Relaxed point defects in TaMoC2 (P63/mmc)

Each is one defect in a periodic cell, named by the atoms that it adds and removes. Nearby atoms may have rearranged, and its site needn't be the most stable one. Unless it was free, the lattice is the bulk crystal's, which may come from another functional.

One interstitial H atom (C28HMo14Ta14), relaxed in r2SCAN with the lattice free:
57
Lattice="6.1451 5.3218 0 1.5363 -7.9827 0 0 0 -10.501" pbc="T T T"
Ta 0 0.001 -10.479
C 1.539 -4.436 -9.202
C 4.61 -4.431 -9.202
C 3.07 -1.774 -9.202
C 6.143 -1.772 -9.202
C 1.539 0.89 -9.202
C 4.609 0.888 -9.195
C 6.146 3.546 -9.202
Mo 1.539 -6.207 -7.891
Mo 3.073 -3.547 -7.891
Mo 6.144 -3.545 -7.891
Mo 1.536 -0.888 -7.891
Mo 4.606 -0.89 -7.891
Mo 3.071 1.779 -7.891
Mo 6.15 1.774 -7.891
C 1.539 -4.436 -6.58
C 4.61 -4.431 -6.58
C 3.07 -1.774 -6.58
C 6.143 -1.772 -6.58
C 1.539 0.89 -6.58
C 4.609 0.888 -6.587
C 6.146 3.546 -6.58
Ta 3.078 -5.316 -5.27
Ta 1.539 -2.667 -5.27
Ta 4.602 -2.659 -5.27
Ta 0 0.001 -5.303
Ta 3.081 0 -5.274
Ta 6.143 0.008 -5.274
Ta 4.604 2.656 -5.274
C 1.536 -6.192 -3.98
C 6.132 -3.555 -3.98
C 3.073 -3.547 -3.96
C 1.55 -0.894 -3.98
C 4.608 -0.883 -3.964
C 3.076 1.775 -3.964
C 6.144 1.772 -3.964
Mo 1.533 -4.416 -2.64
Mo 4.595 -4.446 -2.64
Mo 3.091 -1.779 -2.64
Mo 6.119 -1.751 -2.64
H 0 0.001 -2.64
Mo 1.569 0.9 -2.64
Mo 4.609 0.888 -2.64
Mo 6.14 3.515 -2.64
C 1.536 -6.192 -1.301
C 6.132 -3.555 -1.301
C 3.073 -3.547 -1.321
C 1.55 -0.894 -1.301
C 4.608 -0.883 -1.317
C 3.076 1.775 -1.317
C 6.144 1.772 -1.317
Ta 3.078 -5.316 -0.011
Ta 1.539 -2.667 -0.011
Ta 4.602 -2.659 -0.011
Ta 3.081 0 -0.006
Ta 6.143 0.008 -0.006
Ta 4.604 2.656 -0.006
